Relaxed structures from a DFT study of one Sr atom on free-standing monolayer h-BN with a divacancy

They can include metastable forms and reference structures, such as a clean host or a free molecule. Learned potentials proposed many of the starting structures, and made any amorphous part.

A slab (B35N35Sr), relaxed in r2SCAN+rVV10:
71
Lattice="14.9964 0 0 -7.4982 12.9873 0 0 0 14" pbc="T T F"
N -3.1 10.447 5.849
B -1.868 6.842 5.921
B 0.632 6.842 5.926
N -4.367 8.298 5.907
N -1.863 8.287 5.858
N 0.637 8.289 5.885
B -3.108 9.003 5.861
B -0.61 9.009 5.858
B 1.888 9.017 5.924
N -0.611 10.455 5.856
N 1.884 10.46 5.95
B -4.333 11.159 5.91
B -1.853 11.176 5.859
B 0.638 11.182 5.917
N -1.873 12.619 5.904
B 4.376 0.348 5.959
B 6.876 0.358 5.954
N 4.354 1.782 6.034
N 6.865 1.801 6.01
B 5.612 2.517 6.028
B 1.866 4.672 6.032
N -3.126 6.133 5.97
N -0.62 6.124 5.953
N 1.883 6.12 5.968
N 4.379 6.129 6.041
N 9.37 6.14 6.014
B 3.13 6.85 5.988
B 8.123 6.867 6.03
B 10.625 6.852 5.958
N 3.138 8.295 5.967
N 8.131 8.324 6.036
B 4.385 9.034 6.032
B 9.384 9.023 5.962
N -5.598 10.473 5.969
N -4.371 12.597 5.967
N 0.623 12.626 5.966
B 1.837 0.215 6.122
B 9.371 0.362 6.094
B 3.082 2.463 6.111
B 8.121 2.525 6.073
N 3.107 3.924 6.085
N 0.627 3.959 6.087
N 5.615 3.961 6.059
N 8.115 3.972 6.075
B -0.63 4.678 6.076
B 4.36 4.672 6.058
B 6.868 4.692 6.059
B 9.371 4.69 6.075
B 11.869 4.69 6.097
N 6.875 6.142 6.06
B 5.632 6.874 6.058
N 5.652 8.333 6.085
B 6.905 9.086 6.112
N 4.382 10.463 6.086
B 3.131 11.192 6.073
B 8.229 11.288 6.123
N 1.812 1.686 6.233
N 9.366 1.807 6.151
N -1.887 3.981 6.188
N 10.616 3.971 6.153
N 6.943 10.573 6.234
N 3.106 12.63 6.186
B 10.629 2.521 6.265
B 0.568 2.523 6.364
B 5.596 11.232 6.364
B 11.856 0.338 6.505
N 11.859 1.81 6.498
B 13.132 2.548 6.505
N -0.622 1.94 6.785
N 5.505 12.553 6.788
Sr 14.713 0.163 8.151
